Relaxed structures from a DFT study of these cases:
- an O vacancy with added F near the interface of amorphous Al2O3 on β-Ga2O3(-201)
- an O vacancy near the interface of amorphous Al2O3 on β-Ga2O3(-201)

They can include metastable forms and reference structures, such as a clean host or a free molecule. Learned potentials proposed many of the starting structures, and made any amorphous part.

A periodic cell (Al48FGa60O162, net moment 1 μB), relaxed in r2SCAN:
271
Lattice="10.5862 0 0 0.3246 10.5813 0 0 0 25.3893" pbc="T T T"
Al 0.452 9.948 0.022
Ga 5.962 8.689 0.119
Ga 3.667 6.669 0.21
Ga 9.868 2.267 0.333
Ga 7.817 0.156 0.411
Ga 1.679 4.245 0.438
O 3.365 4.869 0.821
O 5.436 6.951 0.781
O 7.594 9.091 1.037
O 0.971 2.681 1.083
O 0.389 5.531 1.052
O 8.374 6.14 1.141
O 4.758 9.962 1.101
O 9.581 0.482 1.175
O 3.87 1.92 1.234
O 6.188 4.029 1.158
O 6.64 1.442 1.261
O 2.596 7.71 1.27
O 10.476 8.513 1.304
O 1.842 10.443 1.31
O 8.789 3.389 1.393
Ga 6.442 5.891 2.014
Ga 4.33 3.772 2.08
Ga 2.072 1.611 2.225
Ga 1.029 7.199 2.224
Ga 8.679 8.042 2.179
Ga 3.205 9.288 2.157
Ga 5.066 0.798 2.414
Ga 9.362 4.957 2.447
Ga 7.253 2.905 2.479
Ga 10.829 10.128 2.62
O 4.925 5.32 3.127
O 7.111 7.368 3.144
O 2.755 3.221 3.156
O 9.884 6.731 3.22
O 3.316 0.395 3.295
O 5.49 2.533 3.33
O 7.653 4.652 3.342
O 2.057 6.05 3.413
O 4.272 8.197 3.398
O 1.471 8.852 3.405
O 0.623 1.085 3.49
O 10.521 3.949 3.523
O 9.256 9.459 3.476
O 6.457 10.264 3.512
O 8.316 1.771 3.589
Ga 3.768 6.509 3.951
Ga 5.972 8.54 4.002
Ga 10.002 2.292 4.112
Ga 1.652 4.375 4.052
Ga 7.786 0.118 4.177
Ga 9.753 6.876 5.079
Ga 3.217 0.526 5.153
Ga 5.366 2.652 5.19
Ga 7.552 4.786 5.195
Ga 1.365 8.989 5.241
O 4.919 0.953 5.71
O 7.072 3.088 5.702
O 9.27 5.217 5.666
O 0.817 7.318 5.729
O 3.044 9.454 5.743
O 9.893 2.438 5.949
O 4.219 3.85 5.936
O 1.493 4.519 5.912
O 6.38 5.947 5.944
O 3.636 6.614 5.854
O 8.542 8.002 5.886
O 5.81 8.696 5.87
O 7.738 0.246 6.036
O 2.095 1.741 5.954
O 10.779 10.197 6.049
Ga 1.886 6.262 6.946
Ga 4.077 8.365 6.937
Ga 9.237 9.429 6.857
Ga 0.56 1.201 6.955
Ga 8.092 2.119 7.002
Ga 2.692 3.288 6.982
Ga 10.298 4.187 6.95
Ga 4.823 5.386 6.952
Ga 6.977 7.461 6.964
Ga 6.246 10.474 7.009
O 8.675 3.733 7.899
O 2.504 7.804 7.94
O 6.54 1.49 7.962
O 0.978 2.988 7.99
O 3.096 5.038 7.986
O 0.347 5.677 7.983
O 5.215 7.091 7.978
O 7.207 9.069 7.998
O 4.654 9.92 7.952
O 1.504 0.089 8.235
O 9.62 1.54 8.196
O 3.718 2.199 8.215
O 5.867 4.328 8.221
O 8.066 6.455 8.226
O 10.273 8.465 8.186
F 8.873 10.505 8.385
Ga 3.21 0.521 8.777
Ga 5.397 2.649 8.805
Ga 7.533 4.812 8.824
Ga 9.77 6.819 8.817
Ga 1.359 8.967 8.779
Ga 5.188 7.241 9.848
Ga 7.388 9.33 9.849
Ga 0.803 3.019 9.857
Ga 2.991 5.136 9.861
Ga 9.235 0.886 10.022
O 2.502 3.454 10.419
O 4.679 5.575 10.447
O 0.362 1.34 10.495
O 6.872 7.662 10.46
O 3.142 0.628 10.639
O 10.215 4.21 10.622
O 4.018 8.43 10.611
O 1.262 9.075 10.643
O 9.03 9.781 10.605
O 6.22 10.557 10.6
O 8.038 2.104 10.667
O 5.304 2.76 10.666
O 7.469 4.881 10.688
O 1.831 6.323 10.658
O 9.671 6.961 10.681
Ga 4.674 9.966 11.611
Ga 1.39 0.255 11.684
Ga 6.488 1.507 11.666
Ga 3.546 2.398 11.676
Ga 8.67 3.648 11.683
Ga 5.703 4.517 11.726
Ga 0.268 5.734 11.68
Ga 7.893 6.614 11.74
Ga 2.471 7.855 11.653
Ga 10.105 8.698 11.74
O 4.755 1.155 12.717
O 2.026 1.791 12.688
O 4.136 3.943 12.681
O 6.328 6.047 12.732
O 8.546 8.117 12.741
O 2.898 9.586 12.677
O 10.741 10.262 12.692
O 9.727 2.56 12.846
O 6.934 3.289 12.753
O 9.126 5.38 12.782
O 0.703 7.509 12.799
O 5.696 8.9 12.835
O 7.527 0.439 12.875
O 1.306 4.66 12.853
O 3.469 6.833 12.946
Ga 9.233 0.882 13.377
Ga 0.836 2.982 13.404
Ga 7.381 9.332 13.424
Ga 2.971 5.14 13.463
Ga 5.164 7.263 13.472
Al 2.803 9.719 14.449
Al 4.677 1.199 14.523
Al 6.888 3.37 14.548
Al 9.143 5.476 14.609
Al 0.572 7.625 14.615
O 4.462 10.141 14.948
O 6.301 1.75 15.016
O 8.547 3.856 15.093
O 0.193 5.957 15.122
O 1.309 0.233 15.161
O 9.092 0.976 15.209
O 0.747 2.908 15.234
O 5.668 4.519 15.22
O 2.176 8.221 15.168
O 2.884 5.039 15.271
O 8.018 6.659 15.329
O 5.336 7.365 15.319
O 7.271 9.478 15.266
O 3.536 2.297 15.364
O 9.997 8.742 15.408
Al 6.434 6.06 15.929
Al 1.867 1.706 16.018
Al 7.312 0.659 16.121
Al 4.068 3.886 16.104
Al 9.647 2.717 16.228
Al 5.569 9.044 16.171
Al 10.504 10.341 16.19
Al 8.464 8.284 16.431
Al 1.361 5.142 16.451
Al 2.349 8.298 16.975
O 5.655 0.117 17.073
O 0.115 1.364 17.137
O 7.978 2.234 17.095
O 10.478 4.165 17.193
O 8.732 10.185 17.241
O 1.508 6.771 17.349
O 6.75 8.067 17.343
O 3.956 9.041 17.265
O 2.648 4.16 17.435
O 6.926 5.236 17.404
O 1.046 9.444 17.465
O 2.614 1.028 17.556
O 5.093 3.503 17.674
O 9.312 7.182 17.708
Al 4.101 0.134 17.924
Al 6.973 3.396 18.102
Al 1.087 0.417 18.294
Al 8.206 5.936 18.368
Al 3.809 4.107 18.729
Al 0.327 7.418 18.688
Al 7.794 0.544 18.812
Al 10.215 4.1 18.925
O 8.463 4.249 18.996
Al 6.627 8.269 19.114
O 6.619 1.91 19.183
O 10.705 5.742 19.558
O 2.103 7.903 19.625
O 4.365 0.439 19.674
O 4.173 5.557 19.663
O 7.478 6.802 19.724
O 4.923 8.336 19.717
O 7.542 9.634 19.704
O 9.142 0.686 19.889
O 0.462 2.869 19.865
O 10.297 8.581 19.923
O 1.167 0.167 19.964
O 3.485 2.935 20.011
Al 3.607 7.171 20.114
Al 5.208 2.061 20.286
Al 1.936 3.066 20.826
Al 4.407 9.708 20.799
Al 10.525 1.272 20.901
Al 1.226 9.098 20.853
Al 9.051 9.605 20.86
O 5.812 3.718 20.976
Al 5.029 5.297 21.342
Al 0.325 5.821 21.305
Al 7.983 6.496 21.396
O 1.662 4.659 21.674
O 9.239 5.24 21.84
O 4.084 6.859 21.802
O 2.909 9.424 21.773
O 8.638 8.035 21.922
O 10.593 10.239 21.923
O 5.388 1.475 21.985
O 1.568 1.821 21.961
O 0.902 7.327 21.998
O 6.405 6.239 22.081
O 5.538 9.316 22.089
O 9.489 2.21 22.235
O 8.136 10.549 22.318
Al 6.153 0.069 22.748
Al 5.604 3.137 22.767
O 4.288 4.411 22.772
Al 5.478 7.641 22.827
Al 8.886 3.737 22.892
Al 9.253 0.647 23.209
Al 2.647 4.762 23.172
O 7.19 3.711 23.494
Al 3.097 9.414 23.56
Al 1.733 1.722 23.683
Al 0.974 7.377 23.73
Al 8.618 8.299 23.669
O 6.912 7.966 23.995
O 3.051 0.534 24.106
O 2.057 3.41 24.154
O 2.189 6.139 24.212
O 9.86 7.049 24.232
O 4.261 8.162 24.19
O 1.518 8.959 24.262
O 0.23 1.032 24.359
O 5.269 2.424 24.413
O 9.751 4.144 24.405
O 9.403 9.733 24.403
O 6.196 10.502 24.505
O 8.25 1.675 24.672
Al 4.486 0.979 25.146
Al 6.818 2.892 25.15
Al 9.573 5.664 25.28

A periodic cell (Al48FGa60O162, charge +1), relaxed in r2SCAN:
271
Lattice="10.5862 0 0 0.3246 10.5813 0 0 0 25.3893" pbc="T T T"
Al 0.473 9.948 0.014
Ga 5.984 8.687 0.115
Ga 3.689 6.668 0.2
Ga 9.895 2.27 0.328
Ga 7.843 0.149 0.413
Ga 1.705 4.246 0.428
O 3.389 4.868 0.828
O 5.458 6.949 0.787
O 0.999 2.687 1.091
O 0.405 5.524 1.065
O 8.4 6.134 1.142
O 7.608 9.09 1.052
O 4.782 9.958 1.111
O 9.607 0.48 1.179
O 3.899 1.92 1.24
O 6.221 4.017 1.157
O 6.667 1.429 1.283
O 2.622 7.698 1.279
O 10.497 8.506 1.307
O 1.869 10.44 1.306
O 8.838 3.375 1.426
Ga 6.479 5.876 1.99
Ga 4.356 3.767 2.079
Ga 3.226 9.286 2.146
Ga 2.104 1.609 2.214
Ga 1.05 7.195 2.226
Ga 8.712 8.03 2.165
Ga 5.095 0.796 2.412
Ga 9.405 4.955 2.45
Ga 7.289 2.894 2.478
Ga 10.857 10.12 2.614
O 4.961 5.312 3.128
O 7.153 7.346 3.139
O 2.788 3.214 3.171
O 9.909 6.732 3.241
O 3.347 0.396 3.299
O 5.528 2.526 3.348
O 7.688 4.647 3.334
O 2.078 6.045 3.42
O 4.294 8.198 3.401
O 1.499 8.846 3.401
O 0.664 1.074 3.484
O 9.278 9.455 3.473
O 6.466 10.265 3.547
O 8.341 1.769 3.629
O 10.538 3.95 3.564
Ga 3.792 6.505 3.917
Ga 6.007 8.518 3.946
Ga 1.677 4.37 4.047
Ga 10.044 2.273 4.095
Ga 7.813 0.103 4.173
Ga 3.218 0.539 5.143
Ga 9.769 6.933 5.104
Ga 5.418 2.665 5.201
Ga 7.594 4.821 5.166
Ga 1.377 8.994 5.234
O 7.122 3.133 5.726
O 9.294 5.254 5.709
O 0.858 7.316 5.74
O 3.069 9.454 5.745
O 4.918 0.981 5.767
O 3.66 6.624 5.843
O 5.861 8.659 5.84
O 1.514 4.516 5.921
O 6.431 5.998 5.905
O 8.617 8.099 5.935
O 2.093 1.736 5.953
O 9.939 2.413 5.956
O 4.262 3.855 5.956
O 10.785 10.203 5.994
O 7.627 0.318 6.05
Ga 6.218 10.278 6.789
Ga 8.266 2.118 6.893
Ga 2.684 3.279 6.949
Ga 4.861 5.449 6.885
Ga 1.911 6.259 6.941
Ga 4.063 8.344 6.939
Ga 0.552 1.152 6.984
Ga 10.343 4.208 6.966
Ga 7.094 7.459 6.966
Ga 9.24 9.603 7.018
O 4.721 9.886 7.931
O 9.269 0.817 8
O 6.579 2.156 7.997
O 0.935 2.914 7.979
O 8.807 3.632 7.974
O 3.124 5.027 7.989
O 0.396 5.69 8.012
O 5.274 7.154 7.954
O 2.529 7.784 7.965
O 7.453 9.167 7.979
O 1.577 0.079 8.21
O 3.726 2.211 8.191
O 5.917 4.507 8.2
O 8.139 6.427 8.205
O 10.294 8.546 8.221
F 6.447 0.819 8.573
Ga 3.285 0.51 8.768
Ga 7.645 4.772 8.82
Ga 9.819 6.869 8.807
Ga 1.403 8.983 8.784
Ga 5.133 3.056 8.926
Ga 0.787 3.042 9.847
Ga 5.148 7.215 9.834
Ga 9.187 0.904 9.877
Ga 2.923 5.181 9.864
Ga 7.349 9.292 9.881
O 0.308 1.348 10.38
O 2.502 3.464 10.386
O 4.649 5.539 10.423
O 6.849 7.617 10.406
O 9.04 9.785 10.388
O 3.14 0.633 10.62
O 8.013 2.091 10.637
O 10.203 4.232 10.619
O 3.993 8.415 10.608
O 1.257 9.099 10.635
O 5.265 2.788 10.711
O 7.465 4.87 10.675
O 1.786 6.359 10.658
O 9.661 6.99 10.663
O 6.203 10.485 10.7
Ga 1.343 0.274 11.621
Ga 4.625 9.951 11.649
Ga 6.474 1.496 11.675
Ga 3.51 2.408 11.71
Ga 8.652 3.639 11.663
Ga 0.233 5.76 11.697
Ga 7.876 6.612 11.725
Ga 2.44 7.873 11.675
Ga 10.073 8.73 11.675
Ga 5.676 4.527 11.777
O 1.959 1.803 12.63
O 8.502 8.173 12.647
O 10.693 10.288 12.614
O 4.725 1.172 12.726
O 6.918 3.288 12.749
O 4.098 3.955 12.701
O 6.307 6.062 12.717
O 2.871 9.609 12.668
O 9.703 2.568 12.824
O 1.285 4.669 12.838
O 9.107 5.41 12.773
O 0.675 7.538 12.788
O 7.519 0.433 12.855
O 3.449 6.834 12.941
O 5.663 8.885 12.855
Ga 9.214 0.892 13.369
Ga 0.802 2.999 13.402
Ga 7.348 9.34 13.43
Ga 2.935 5.155 13.481
Ga 5.137 7.257 13.497
Al 2.787 9.734 14.446
Al 4.665 1.207 14.537
Al 6.885 3.375 14.555
Al 9.133 5.493 14.607
Al 0.559 7.642 14.612
O 4.445 10.148 14.943
O 6.294 1.753 15.004
O 1.288 0.253 15.139
O 8.546 3.869 15.074
O 0.186 5.97 15.111
O 9.082 0.982 15.197
O 0.732 2.92 15.224
O 5.662 4.529 15.213
O 2.164 8.235 15.161
O 2.871 5.053 15.282
O 8.003 6.676 15.312
O 5.318 7.363 15.334
O 7.257 9.483 15.265
O 3.518 2.311 15.356
O 9.979 8.757 15.396
Al 6.429 6.068 15.937
Al 1.849 1.716 16.017
Al 7.299 0.672 16.126
Al 4.058 3.895 16.108
Al 9.637 2.732 16.223
Al 5.555 9.05 16.179
Al 10.492 10.353 16.184
Al 8.454 8.292 16.433
Al 1.353 5.154 16.459
Al 2.341 8.309 16.974
O 5.639 0.129 17.062
O 0.108 1.377 17.127
O 7.968 2.258 17.067
O 10.472 4.176 17.189
O 8.72 10.199 17.241
O 1.497 6.783 17.343
O 6.745 8.073 17.342
O 3.948 9.049 17.265
O 2.643 4.167 17.44
O 6.935 5.238 17.4
O 2.604 1.035 17.549
O 1.037 9.459 17.451
O 5.091 3.509 17.667
O 9.307 7.186 17.702
Al 4.091 0.143 17.924
Al 6.973 3.399 18.1
Al 1.077 0.427 18.29
Al 8.214 5.933 18.37
Al 3.811 4.111 18.729
Al 0.323 7.416 18.688
Al 7.792 0.532 18.826
Al 10.216 4.095 18.924
O 8.464 4.244 18.996
Al 6.628 8.262 19.118
O 6.624 1.905 19.172
O 10.702 5.74 19.555
O 2.107 7.902 19.618
O 4.368 0.439 19.672
O 4.179 5.558 19.663
O 7.483 6.797 19.724
O 4.926 8.334 19.719
O 7.544 9.626 19.711
O 9.146 0.681 19.893
O 0.467 2.863 19.86
O 10.302 8.579 19.921
O 1.17 0.165 19.959
O 3.492 2.933 20.007
Al 3.61 7.17 20.116
Al 5.215 2.059 20.282
Al 1.943 3.061 20.82
Al 1.235 9.096 20.847
Al 4.414 9.707 20.798
Al 10.533 1.268 20.901
Al 9.06 9.597 20.863
O 5.821 3.715 20.97
Al 5.038 5.295 21.338
Al 0.334 5.818 21.301
Al 7.993 6.488 21.395
O 1.67 4.654 21.668
O 9.25 5.235 21.844
O 4.09 6.856 21.805
O 2.916 9.421 21.77
O 8.651 8.026 21.921
O 10.604 10.233 21.925
O 5.401 1.471 21.982
O 1.577 1.817 21.956
O 0.916 7.322 21.996
O 6.414 6.235 22.081
O 5.54 9.314 22.095
O 9.5 2.204 22.238
O 8.147 10.537 22.326
Al 6.163 0.065 22.748
Al 5.616 3.134 22.759
O 4.301 4.407 22.77
Al 5.49 7.635 22.825
Al 8.9 3.732 22.891
Al 9.267 0.642 23.207
Al 2.659 4.759 23.162
O 7.203 3.705 23.49
Al 3.113 9.408 23.554
Al 1.75 1.718 23.675
Al 0.99 7.372 23.726
Al 8.634 8.297 23.664
O 6.928 7.963 23.995
O 3.065 0.529 24.106
O 2.074 3.405 24.15
O 2.197 6.127 24.218
O 9.877 7.046 24.234
O 4.274 8.152 24.196
O 1.535 8.952 24.263
O 0.247 1.031 24.361
O 5.283 2.42 24.412
O 9.762 4.132 24.415
O 9.418 9.73 24.41
O 6.211 10.499 24.51
O 8.264 1.676 24.684
Al 4.5 0.976 25.14
Al 6.833 2.886 25.135
Al 9.595 5.659 25.277

A periodic cell (Al48FGa60O162, charge +1), relaxed in r2SCAN:
271
Lattice="10.5862 0 0 0.3246 10.5813 0 0 0 25.3893" pbc="T T T"
Al 0.466 9.929 0.02
Ga 5.979 8.672 0.114
Ga 3.69 6.65 0.194
Ga 9.888 2.246 0.333
Ga 7.838 0.135 0.408
Ga 1.697 4.227 0.427
O 3.385 4.85 0.809
O 5.457 6.933 0.777
O 7.608 9.072 1.036
O 0.989 2.669 1.084
O 6.217 4.009 1.13
O 0.403 5.504 1.061
O 8.398 6.133 1.138
O 4.774 9.935 1.093
O 9.598 0.463 1.176
O 3.88 1.898 1.213
O 6.66 1.419 1.255
O 2.622 7.679 1.267
O 10.496 8.486 1.302
O 1.854 10.421 1.305
O 8.831 3.372 1.404
Ga 6.475 5.872 1.993
Ga 4.35 3.749 2.053
Ga 3.227 9.26 2.143
Ga 2.088 1.59 2.209
Ga 1.054 7.17 2.218
Ga 8.702 8.014 2.165
Ga 5.085 0.773 2.384
Ga 9.408 4.931 2.443
Ga 7.276 2.893 2.453
Ga 10.855 10.1 2.62
O 4.959 5.289 3.121
O 2.781 3.192 3.156
O 9.914 6.702 3.228
O 7.139 7.346 3.15
O 3.329 0.368 3.267
O 5.495 2.518 3.283
O 7.675 4.653 3.302
O 2.086 6.016 3.415
O 4.302 8.175 3.407
O 1.511 8.812 3.384
O 0.638 1.064 3.488
O 9.273 9.438 3.457
O 6.467 10.253 3.512
O 8.321 1.771 3.597
O 10.526 3.918 3.575
Ga 3.801 6.479 3.937
Ga 6.003 8.524 3.997
Ga 7.808 0.1 4.14
Ga 10.011 2.251 4.132
Ga 1.675 4.341 4.054
Ga 3.225 0.504 5.111
Ga 5.308 2.678 5.118
Ga 7.538 4.849 5.128
Ga 9.779 6.858 5.086
Ga 1.437 8.905 5.216
O 7.005 3.164 5.621
O 4.909 0.974 5.68
O 9.255 5.202 5.689
O 0.862 7.251 5.724
O 3.103 9.427 5.734
O 2.107 1.738 5.896
O 4.198 3.865 5.92
O 1.48 4.475 5.922
O 6.393 5.996 5.924
O 3.667 6.611 5.854
O 8.594 8.019 5.882
O 5.885 8.73 5.885
O 10.845 10.122 5.941
O 7.752 0.301 6.007
O 9.832 2.331 6.009
Ga 7.98 2.166 6.843
Ga 0.626 1.119 6.893
Ga 10.282 4.133 6.946
Ga 4.844 5.398 6.921
Ga 7.045 7.497 6.95
Ga 4.111 8.357 6.941
Ga 9.255 9.473 6.893
Ga 6.276 10.495 6.932
Ga 2.681 3.269 6.965
Ga 1.901 6.229 6.956
O 6.504 1.52 7.894
O 8.666 3.625 7.903
O 9.731 0.356 7.978
O 0.906 2.869 7.952
O 3.103 5.024 7.978
O 0.359 5.606 8.008
O 5.287 7.136 7.967
O 2.543 7.772 7.956
O 7.501 9.249 7.95
O 4.78 9.887 7.982
O 1.651 0.025 8.144
O 10.317 8.422 8.147
O 3.712 2.2 8.201
O 5.874 4.348 8.196
O 8.085 6.444 8.208
F 8.852 1.262 8.721
Ga 3.299 0.497 8.755
Ga 5.386 2.676 8.777
Ga 7.555 4.789 8.79
Ga 9.794 6.801 8.787
Ga 1.381 8.972 8.75
Ga 0.773 3.045 9.805
Ga 2.973 5.165 9.846
Ga 5.171 7.272 9.833
Ga 7.359 9.392 9.808
O 0.418 1.335 10.364
O 2.472 3.482 10.383
O 4.662 5.609 10.423
O 6.863 7.715 10.401
O 9.07 9.705 10.379
O 5.904 0.022 10.609
O 3.177 0.647 10.62
O 5.298 2.797 10.647
O 10.193 4.208 10.623
O 4.013 8.461 10.62
O 1.263 9.097 10.621
Ga 9.309 0.808 10.732
O 7.456 4.902 10.663
O 1.817 6.346 10.665
O 9.669 6.949 10.658
O 8.05 2.115 10.814
Ga 1.454 0.291 11.603
Ga 3.53 2.448 11.647
Ga 4.687 9.99 11.61
Ga 6.441 1.567 11.714
Ga 8.639 3.716 11.73
Ga 5.681 4.56 11.709
Ga 0.259 5.724 11.656
Ga 7.865 6.651 11.694
Ga 2.457 7.885 11.654
Ga 10.087 8.656 11.652
O 10.55 10.465 12.395
O 2.012 1.823 12.645
O 4.741 1.193 12.717
O 4.109 3.986 12.652
O 6.308 6.099 12.689
O 8.527 8.161 12.678
O 2.848 9.628 12.674
O 9.729 2.582 12.849
O 6.892 3.347 12.782
O 9.106 5.413 12.77
O 0.682 7.599 12.801
O 5.687 8.931 12.838
O 7.537 0.446 12.857
O 1.29 4.691 12.854
O 3.45 6.87 12.949
Ga 0.843 3.008 13.408
Ga 7.376 9.345 13.437
Ga 9.187 0.957 13.491
Ga 2.956 5.176 13.464
Ga 5.149 7.292 13.473
Al 4.655 1.226 14.528
Al 2.78 9.745 14.452
Al 6.859 3.411 14.579
Al 9.123 5.507 14.604
Al 0.556 7.655 14.626
O 4.438 10.166 14.938
O 6.286 1.772 15.008
O 1.26 0.267 15.116
O 8.536 3.883 15.079
O 10.76 5.985 15.111
O 0.726 2.933 15.233
O 5.639 4.562 15.229
O 2.159 8.25 15.177
O 9.069 0.999 15.268
O 2.861 5.061 15.268
O 7.994 6.691 15.316
O 5.317 7.393 15.313
O 7.257 9.501 15.271
O 3.509 2.324 15.353
O 9.972 8.78 15.401
Al 1.838 1.721 16.014
Al 6.416 6.1 15.952
Al 4.044 3.91 16.11
Al 7.266 0.693 16.163
Al 9.627 2.76 16.249
Al 5.546 9.063 16.171
Al 10.473 10.356 16.238
Al 8.442 8.296 16.435
Al 1.346 5.163 16.452
Al 2.334 8.317 16.99
O 5.629 0.139 17.062
O 0.106 1.391 17.143
O 7.952 2.283 17.072
O 10.463 4.191 17.198
O 1.484 6.79 17.339
O 6.73 8.074 17.338
O 3.943 9.059 17.261
O 8.706 10.209 17.262
O 2.638 4.18 17.433
O 6.926 5.25 17.405
O 2.6 1.041 17.541
O 1.036 9.478 17.46
O 5.083 3.511 17.67
O 9.3 7.193 17.702
Al 4.082 0.147 17.925
Al 6.959 3.408 18.114
Al 1.08 0.447 18.305
Al 8.211 5.936 18.373
Al 3.8 4.111 18.73
Al 0.317 7.411 18.697
Al 7.785 0.527 18.855
Al 10.209 4.098 18.934
O 8.456 4.248 19.001
Al 6.618 8.259 19.12
O 6.616 1.9 19.173
O 10.696 5.741 19.558
O 2.101 7.902 19.605
O 4.357 0.436 19.669
O 4.167 5.558 19.658
O 7.478 6.799 19.725
O 4.915 8.333 19.71
O 7.535 9.619 19.72
O 9.147 0.676 19.899
O 0.463 2.859 19.856
O 10.297 8.578 19.922
O 1.172 0.163 19.966
O 3.478 2.928 20
Al 3.6 7.169 20.116
Al 5.202 2.056 20.278
Al 1.934 3.058 20.823
Al 4.409 9.703 20.797
Al 10.531 1.261 20.912
Al 1.229 9.091 20.852
Al 9.057 9.588 20.875
O 5.809 3.711 20.955
Al 5.028 5.291 21.334
Al 0.326 5.814 21.307
Al 7.986 6.483 21.397
O 1.662 4.65 21.668
O 9.243 5.228 21.836
O 4.085 6.851 21.799
O 2.912 9.409 21.766
O 8.648 8.018 21.924
O 10.602 10.224 21.927
O 5.396 1.463 21.971
O 1.57 1.811 21.955
O 0.913 7.32 21.991
O 6.406 6.226 22.075
O 5.541 9.305 22.084
O 9.499 2.197 22.234
O 8.145 10.536 22.318
Al 6.16 0.057 22.741
Al 5.61 3.126 22.75
O 4.292 4.397 22.759
Al 5.485 7.629 22.823
Al 8.896 3.724 22.888
Al 9.261 0.636 23.213
Al 2.651 4.747 23.164
O 7.198 3.692 23.475
Al 3.107 9.395 23.553
Al 1.742 1.705 23.675
Al 0.986 7.362 23.725
Al 8.629 8.281 23.671
O 6.921 7.951 23.989
O 3.058 0.516 24.092
O 2.067 3.392 24.145
O 2.193 6.118 24.21
O 9.875 7.033 24.228
O 4.269 8.14 24.186
O 1.53 8.941 24.26
O 0.241 1.017 24.358
O 5.276 2.409 24.395
O 9.76 4.131 24.401
O 9.413 9.718 24.404
O 6.204 10.488 24.497
O 8.264 1.662 24.671
Al 4.492 0.964 25.124
Al 6.827 2.871 25.123
Al 9.589 5.649 25.276
